Relaxed surfaces of LaNb3O6 (P63/mcm)

Miller indices refer to the conventional cell with roughly a = 5.1 Å, c = 24.5 Å. A slab's termination, or an adsorbate's site, needn't be the most stable one. Unless it was free, the lattice is the bulk crystal's, which may come from another functional.

A (11-21) slab (20 La, 60 Nb and 120 O atoms), relaxed in r2SCAN with the first 97 atoms held:
200
Lattice="8.7723 0 0 4.3862 24.673 0 0 0 30.3642" pbc="T T F"
O 4.386 19.459 12.126
O 7.324 19.461 12.102
O 10.22 19.461 12.102
La 4.386 5.324 12.348
Nb 2.911 14.566 12.446
Nb 5.861 14.566 12.446
O 4.386 22.046 12.391
O 7.322 22.049 12.37
O 10.222 22.049 12.37
Nb 8.772 14.564 12.468
Nb 2.911 2.185 12.881
Nb 5.861 2.185 12.881
Nb 8.772 2.187 12.858
La 4.386 11.427 12.978
Nb 5.861 20.669 13.075
Nb 8.772 20.666 13.098
Nb 11.683 20.669 13.075
Nb 2.911 8.287 13.51
Nb 5.861 8.287 13.51
Nb 8.772 8.29 13.488
O 1.45 0.805 13.586
O 4.386 0.807 13.565
O 7.322 0.805 13.586
La 4.386 17.53 13.608
O 4.386 3.395 13.83
O 1.448 3.393 13.854
O 7.324 3.393 13.854
O 2.936 13.1 13.992
O 5.836 13.1 13.992
O 8.772 13.098 14.013
O 1.448 6.906 14.217
O 4.386 6.909 14.193
O 7.324 6.906 14.217
La 4.386 23.633 14.237
O 2.938 15.687 14.258
O 5.834 15.687 14.258
O 8.772 15.685 14.282
O 4.386 9.496 14.462
O 7.322 9.494 14.483
O 10.222 9.494 14.483
O 5.834 19.201 14.621
O 8.772 19.199 14.645
O 11.711 19.201 14.621
La 8.772 5.064 14.867
O 5.836 21.789 14.889
O 8.772 21.787 14.91
O 11.709 21.789 14.889
Nb 4.386 14.304 14.987
Nb 7.297 14.306 14.965
Nb 10.248 14.306 14.965
Nb 1.475 1.925 15.4
Nb 4.386 1.927 15.377
Nb 7.297 1.925 15.4
La 8.772 11.167 15.497
Nb 4.386 20.406 15.617
Nb 7.297 20.409 15.594
Nb 10.248 20.409 15.594
Nb 1.475 8.027 16.029
Nb 4.386 8.03 16.007
Nb 7.297 8.027 16.029
O 2.936 0.545 16.105
O 5.836 0.545 16.105
O 8.772 0.547 16.084
La 8.772 17.27 16.127
O 8.772 3.135 16.349
O 2.938 3.133 16.373
O 5.834 3.133 16.373
O 4.386 12.838 16.532
O 7.322 12.84 16.511
O 10.222 12.84 16.511
O 2.938 6.646 16.736
O 5.834 6.646 16.736
O 8.772 6.649 16.712
O 4.386 15.425 16.801
O 7.324 15.427 16.777
O 10.22 15.427 16.777
La 8.772 23.373 16.756
O 2.936 9.234 17.002
O 5.836 9.234 17.002
O 8.772 9.236 16.981
O 7.324 18.941 17.14
O 10.22 18.941 17.14
O 4.386 18.939 17.164
La 4.386 4.804 17.386
O 4.386 21.527 17.429
O 7.322 21.529 17.408
O 10.222 21.529 17.408
Nb 2.911 14.047 17.484
Nb 5.861 14.047 17.484
Nb 8.772 14.044 17.506
Nb 2.911 1.665 17.919
Nb 5.861 1.665 17.919
Nb 8.772 1.667 17.896
La 4.386 10.907 18.016
Nb 5.861 20.149 18.113
Nb 8.772 20.147 18.136
Nb 11.683 20.149 18.113
Nb 2.942 2.624 7.937
Nb 5.83 2.624 7.937
Nb 8.772 2.621 7.893
O 1.435 1.261 8.543
O 4.386 1.318 8.54
O 7.338 1.261 8.543
Nb 8.772 8.864 8.534
Nb 2.941 8.85 8.58
Nb 5.831 8.85 8.58
O 4.386 3.819 8.732
O 1.432 3.886 8.748
O 7.34 3.886 8.748
O 1.433 7.451 9.126
O 4.386 7.52 9.127
O 7.339 7.451 9.126
O 4.386 10.011 9.429
O 7.336 10.075 9.449
O 10.209 10.075 9.449
La 4.386 23.985 9.473
O 5.862 19.799 9.719
O 11.683 19.799 9.719
La 8.772 5.576 9.821
O 8.772 19.638 9.804
O 8.772 22.212 9.955
O 5.795 22.296 9.966
O 11.749 22.296 9.966
Nb 4.386 2.437 10.336
Nb 1.48 2.429 10.355
Nb 7.292 2.429 10.355
Nb 4.386 20.834 10.534
Nb 7.279 20.888 10.507
Nb 10.266 20.888 10.507
La 8.772 11.75 10.717
Nb 4.386 8.559 10.964
Nb 7.292 8.559 10.986
Nb 10.252 8.559 10.986
O 2.926 1.079 11.076
O 5.847 1.079 11.076
O 8.772 1.073 11.063
La 8.772 17.756 11.197
O 2.93 3.645 11.327
O 5.843 3.645 11.327
O 8.772 3.64 11.283
O 7.358 13.34 11.567
O 10.186 13.34 11.567
La 8.772 23.822 11.606
O 2.93 7.177 11.694
O 5.842 7.177 11.694
O 8.772 7.188 11.652
O 4.386 13.355 11.667
O 7.362 15.91 11.818
O 10.182 15.91 11.818
O 4.386 15.9 11.932
O 2.923 9.74 11.971
O 5.849 9.74 11.971
O 8.772 9.751 11.957
O 4.386 0.327 18.444
Nb 8.772 7.811 18.517
O 1.412 0.305 18.552
O 7.36 0.305 18.552
Nb 2.925 7.781 18.57
Nb 5.848 7.781 18.57
La 4.386 17.014 18.639
O 4.386 2.867 18.708
O 1.424 2.887 18.77
O 7.348 2.887 18.77
O 2.925 12.596 19.035
O 5.847 12.596 19.035
La 4.386 23.207 19.039
O 1.423 6.439 19.145
O 4.386 6.444 19.096
O 7.349 6.439 19.145
O 8.772 12.589 19.051
La 8.772 4.622 19.301
O 2.93 15.171 19.292
O 5.842 15.171 19.292
O 8.772 15.168 19.315
O 4.386 8.99 19.355
O 7.358 9.009 19.442
O 10.187 9.009 19.442
O 8.772 18.631 19.658
O 5.842 18.66 19.74
O 11.702 18.66 19.74
O 5.815 21.319 19.927
O 11.73 21.319 19.927
Nb 4.386 13.792 20.031
Nb 7.287 13.794 20.009
Nb 10.258 13.794 20.009
O 8.772 21.218 19.981
La 8.772 10.623 20.31
Nb 7.307 19.919 20.572
Nb 10.238 19.919 20.572
Nb 4.386 19.952 20.573
La 8.772 16.733 21.048
O 7.338 12.302 21.564
O 10.207 12.302 21.564
O 4.386 12.373 21.59
O 4.386 14.878 21.847
O 7.328 14.967 21.843
O 10.217 14.967 21.843
Nb 2.939 13.552 22.419
Nb 5.834 13.552 22.419
Nb 8.772 13.547 22.462

A (11-22) slab (20 La, 60 Nb and 120 O atoms), relaxed in r2SCAN:
200
Lattice="8.7723 0 0 0 25.0599 0 0 0 30.1371" pbc="T T F"
Nb 0 8.292 7.976
Nb 2.937 8.285 8.021
Nb 5.835 8.285 8.021
O 1.448 6.817 8.439
O 7.324 6.817 8.439
O 4.386 6.903 8.446
La 0 4.992 9.035
O 1.436 9.431 8.999
O 4.386 9.369 8.976
O 7.336 9.431 8.999
Nb 4.386 1.733 9.141
Nb 1.466 1.772 9.13
Nb 7.306 1.772 9.13
O 2.958 0.319 9.641
O 5.815 0.319 9.641
O 0 0.421 9.595
O 2.929 2.942 10.082
O 5.844 2.942 10.082
O 0 2.962 10.175
O 2.91 19.143 10.194
O 5.863 19.143 10.194
O 0 18.982 10.255
Nb 1.482 7.788 10.392
Nb 4.386 7.788 10.365
Nb 7.29 7.788 10.392
La 0 10.991 10.398
La 4.386 23.362 10.36
O 0 21.519 10.649
O 2.979 21.605 10.669
O 5.794 21.605 10.669
O 0 6.351 10.941
O 2.926 6.348 10.961
O 5.846 6.348 10.961
Nb 4.386 20.105 11.094
Nb 1.495 20.154 11.07
Nb 7.277 20.154 11.07
O 1.413 12.553 11.303
O 7.359 12.553 11.303
La 4.386 4.459 11.39
O 4.386 12.546 11.373
Nb 0 1.319 11.529
O 0 8.883 11.467
O 2.923 8.875 11.473
O 5.849 8.875 11.473
La 0 16.982 11.454
Nb 2.904 1.295 11.557
Nb 5.869 1.295 11.557
O 1.413 15.094 11.814
O 7.359 15.094 11.814
O 4.386 15.071 11.882
O 1.454 24.936 12.113
O 4.386 24.926 12.124
O 7.318 24.936 12.113
Nb 0 13.686 12.336
Nb 2.915 13.688 12.262
Nb 5.857 13.688 12.262
La 4.386 10.525 12.518
La 0 22.979 12.451
O 4.386 2.402 12.614
O 1.441 18.597 12.554
O 4.386 18.597 12.568
O 7.331 18.597 12.554
O 1.454 2.404 12.652
O 7.318 2.404 12.652
Nb 0 7.278 12.867
Nb 2.916 7.28 12.883
Nb 5.857 7.28 12.883
O 1.441 21.104 13.02
O 7.331 21.104 13.02
O 4.386 21.103 13.051
O 1.45 5.838 13.442
O 4.386 5.839 13.412
O 7.322 5.838 13.442
Nb 2.902 19.691 13.61
Nb 5.87 19.691 13.61
O 0 12.057 13.727
O 2.932 12.09 13.682
O 5.84 12.09 13.682
La 4.386 16.518 13.707
Nb 0 19.693 13.65
La 0 3.936 13.886
O 4.386 8.389 13.928
Nb 1.477 0.776 14.039
Nb 4.386 0.795 14.034
Nb 7.296 0.776 14.039
O 1.451 8.388 13.955
O 7.321 8.388 13.955
O 2.934 14.587 14.19
O 5.839 14.587 14.19
O 0 14.586 14.25
O 0 24.407 14.553
O 2.94 24.4 14.596
O 5.832 24.4 14.596
Nb 1.481 13.164 14.776
Nb 4.386 13.165 14.794
Nb 7.291 13.164 14.776
O 0 18.066 15.026
O 2.936 18.071 14.999
O 5.836 18.071 14.999
O 0 1.876 15.111
O 2.936 1.871 15.138
O 5.836 1.871 15.138
La 0 9.971 15.069
La 4.386 22.501 15.069
Nb 4.386 6.777 15.344
Nb 1.481 6.778 15.361
Nb 7.291 6.778 15.361
O 2.94 20.602 15.541
O 5.832 20.602 15.541
O 0 20.594 15.584
O 0 5.356 15.887
O 2.934 5.355 15.947
O 5.839 5.355 15.947
Nb 4.386 19.147 16.103
Nb 1.477 19.166 16.098
Nb 7.296 19.166 16.098
O 1.451 11.554 16.182
O 4.386 11.553 16.209
O 7.321 11.554 16.182
La 0 16.006 16.251
La 4.386 3.424 16.43
O 0 7.885 16.41
Nb 0 0.249 16.487
Nb 2.902 0.25 16.527
Nb 5.87 0.25 16.527
O 2.932 7.852 16.455
O 5.84 7.852 16.455
O 1.45 14.104 16.695
O 4.386 14.103 16.725
O 7.322 14.104 16.695
O 1.441 23.898 17.117
O 4.386 23.899 17.086
O 7.331 23.898 17.117
Nb 0 12.664 17.27
Nb 2.916 12.662 17.254
Nb 5.857 12.662 17.254
O 1.454 17.537 17.485
O 4.386 17.54 17.523
O 7.318 17.537 17.485
O 1.441 1.345 17.583
O 4.386 1.345 17.569
O 7.331 1.345 17.583
La 4.386 9.417 17.619
La 0 22.022 17.686
Nb 0 6.256 17.801
Nb 2.915 6.254 17.875
Nb 5.857 6.254 17.875
O 1.454 20.066 18.025
O 4.386 20.075 18.013
O 7.318 20.066 18.025
O 1.413 4.848 18.323
O 7.359 4.848 18.323
O 4.386 4.871 18.255
Nb 0 18.623 18.608
Nb 2.904 18.646 18.58
Nb 5.869 18.646 18.58
La 0 2.96 18.683
O 0 11.059 18.67
O 2.923 11.066 18.664
O 5.849 11.066 18.664
La 4.386 15.483 18.747
O 1.413 7.389 18.834
O 4.386 7.396 18.764
O 7.359 7.389 18.834
Nb 4.386 24.896 19.043
Nb 1.495 24.847 19.067
Nb 7.277 24.847 19.067
O 0 13.591 19.196
O 2.926 13.594 19.176
O 5.846 13.594 19.176
O 2.979 23.397 19.468
O 5.794 23.397 19.468
O 0 23.483 19.488
La 0 8.951 19.739
Nb 1.482 12.154 19.745
Nb 7.29 12.154 19.745
Nb 4.386 12.153 19.772
La 4.386 21.639 19.777
O 2.91 0.799 19.943
O 5.863 0.799 19.943
O 0 0.96 19.882
O 0 16.98 19.962
O 2.929 17 20.055
O 5.844 17 20.055
O 0 19.521 20.542
O 2.958 19.623 20.496
O 5.815 19.623 20.496
Nb 1.466 18.17 21.007
Nb 4.386 18.209 20.996
Nb 7.306 18.17 21.007
O 1.436 10.511 21.138
O 7.336 10.511 21.138
La 0 14.95 21.102
O 4.386 10.573 21.161
O 4.386 13.039 21.691
O 1.448 13.125 21.698
O 7.324 13.125 21.698
Nb 2.937 11.657 22.116
Nb 5.835 11.657 22.116
Nb 0 11.649 22.161

A (11-23) slab (20 La, 60 Nb and 120 O atoms), relaxed in r2SCAN with the first 73 atoms held:
200
Lattice="8.7723 0 0 4.3862 25.6917 0 0 0 27.9663" pbc="T T F"
O 5.836 20.76 11.841
O 11.709 20.76 11.841
O 8.772 20.754 11.861
O 4.386 1.433 12.034
O 1.448 1.426 12.057
O 7.324 1.426 12.057
La 8.772 16.086 12.169
Nb 4.386 19.262 12.284
Nb 7.297 19.268 12.262
Nb 10.248 19.268 12.262
O 7.324 14.152 12.445
O 10.22 14.152 12.445
O 4.386 14.145 12.468
Nb 2.911 6.293 12.68
Nb 5.861 6.293 12.68
Nb 8.772 6.3 12.658
La 4.386 9.476 12.774
Nb 2.911 12.659 12.867
Nb 5.861 12.659 12.867
Nb 8.772 12.652 12.889
O 1.448 4.8 13.102
O 4.386 4.808 13.079
O 7.324 4.8 13.102
Nb 5.861 25.376 13.285
Nb 8.772 25.382 13.263
Nb 11.683 25.376 13.285
La 8.772 2.866 13.378
O 4.386 17.519 13.513
O 7.324 17.526 13.49
O 10.22 17.526 13.49
O 4.386 23.89 13.686
O 7.322 23.884 13.706
O 10.222 23.884 13.706
O 1.45 7.286 13.87
O 4.386 7.292 13.85
O 7.322 7.286 13.87
La 8.772 21.948 13.983
O 2.936 10.918 14.096
O 5.836 10.918 14.096
O 8.772 10.911 14.116
O 4.386 20.005 14.28
O 7.322 20.011 14.26
O 10.222 20.011 14.26
O 2.938 0.677 14.477
O 5.834 0.677 14.477
O 8.772 0.684 14.453
La 4.386 15.337 14.588
Nb 5.861 18.519 14.681
Nb 8.772 18.513 14.703
Nb 11.683 18.519 14.681
O 2.938 13.403 14.864
O 5.834 13.403 14.864
O 8.772 13.396 14.888
Nb 1.475 5.544 15.099
Nb 7.297 5.544 15.099
Nb 4.386 5.551 15.077
La 8.772 8.727 15.193
Nb 4.386 11.904 15.308
Nb 7.297 11.91 15.286
Nb 10.248 11.91 15.286
O 2.938 4.052 15.521
O 5.834 4.052 15.521
O 8.772 4.059 15.498
Nb 4.386 24.633 15.682
Nb 7.297 24.627 15.704
Nb 10.248 24.627 15.704
La 4.386 2.117 15.797
O 2.938 16.777 15.909
O 5.834 16.777 15.909
O 8.772 16.77 15.932
O 5.836 23.135 16.125
O 8.772 23.142 16.105
O 11.709 23.135 16.125
Nb 2.943 7.682 7.917
Nb 5.829 7.682 7.917
Nb 8.772 7.681 7.862
O 1.454 6.188 8.224
O 7.318 6.188 8.224
O 4.386 6.272 8.244
Nb 1.471 1.132 8.493
Nb 4.386 1.099 8.495
Nb 7.301 1.132 8.493
La 8.772 4.331 8.661
O 7.296 19.089 8.813
O 10.249 19.089 8.813
O 4.386 25.44 8.818
O 4.386 18.936 8.865
O 7.343 25.337 8.862
O 10.202 25.337 8.862
O 4.386 8.683 8.951
O 7.337 8.739 8.959
O 10.207 8.739 8.959
O 8.772 12.437 9.424
O 2.905 12.536 9.421
O 5.867 12.536 9.421
La 8.772 23.25 9.373
O 2.925 2.21 9.55
O 5.847 2.21 9.55
O 4.386 21.41 9.52
O 7.367 21.484 9.534
O 10.178 21.484 9.534
O 8.772 2.215 9.642
Nb 8.772 19.942 9.806
Nb 5.879 20.005 9.788
Nb 11.666 20.005 9.788
La 4.386 16.772 9.854
Nb 1.479 7.019 10.248
Nb 4.386 7.021 10.226
Nb 7.294 7.019 10.248
O 2.986 14.915 10.162
O 5.786 14.915 10.162
O 8.772 14.869 10.172
La 8.772 10.338 10.26
Nb 4.386 13.387 10.418
Nb 7.266 13.476 10.401
Nb 10.278 13.476 10.401
O 2.928 5.535 10.696
O 5.844 5.535 10.696
O 8.772 5.537 10.673
Nb 8.772 0.448 10.834
Nb 2.901 0.431 10.864
Nb 5.871 0.431 10.864
La 4.386 3.602 10.963
O 5.831 18.303 11.095
O 8.772 18.288 11.126
O 11.714 18.303 11.095
O 8.772 24.649 11.279
O 5.841 24.656 11.284
O 11.704 24.656 11.284
O 2.931 8.009 11.432
O 5.842 8.009 11.432
O 8.772 8.009 11.381
La 4.386 22.659 11.478
O 4.386 11.67 11.73
O 7.331 11.712 11.674
O 10.214 11.712 11.674
O 2.933 6.498 16.303
O 5.84 6.498 16.303
O 8.772 6.522 16.284
O 7.319 10.168 16.524
O 10.225 10.168 16.524
La 4.386 21.232 16.492
O 4.386 10.167 16.562
O 5.84 19.237 16.685
O 8.772 19.244 16.689
O 11.705 19.237 16.685
O 8.772 25.617 16.839
O 5.831 25.603 16.873
O 11.713 25.603 16.873
La 8.772 14.59 16.99
Nb 4.386 17.75 17.134
Nb 7.286 17.77 17.101
Nb 10.259 17.77 17.101
O 4.386 12.657 17.303
O 7.32 12.657 17.286
O 10.225 12.657 17.286
Nb 8.772 4.744 17.472
Nb 2.922 4.754 17.539
Nb 5.851 4.754 17.539
La 4.386 7.945 17.634
Nb 2.903 11.166 17.714
Nb 5.869 11.166 17.714
Nb 8.772 11.165 17.732
O 4.386 3.35 17.785
O 1.416 3.315 17.867
O 7.356 3.315 17.867
La 8.772 1.376 18.122
Nb 5.881 23.887 18.172
Nb 11.664 23.887 18.172
Nb 8.772 23.955 18.156
O 4.386 15.977 18.329
O 7.313 15.989 18.416
O 10.232 15.989 18.416
O 7.366 22.412 18.431
O 10.178 22.412 18.431
O 4.386 22.484 18.448
O 1.422 5.794 18.62
O 4.386 5.8 18.554
O 7.35 5.794 18.62
La 8.772 20.644 18.588
O 8.772 9.401 18.9
O 2.918 9.384 19.011
O 5.854 9.384 19.011
O 7.342 18.552 19.105
O 10.202 18.552 19.105
O 4.386 24.972 19.113
O 4.386 18.444 19.155
O 7.295 24.815 19.152
O 10.25 24.815 19.152
La 4.386 13.842 19.308
Nb 2.913 17.063 19.473
Nb 5.86 17.063 19.473
Nb 8.772 17.099 19.47
La 8.772 7.22 19.564
O 8.772 11.863 19.747
O 2.942 11.978 19.735
O 5.83 11.978 19.735
Nb 4.386 10.484 20.088
Nb 7.311 10.461 20.078
Nb 10.234 10.461 20.078
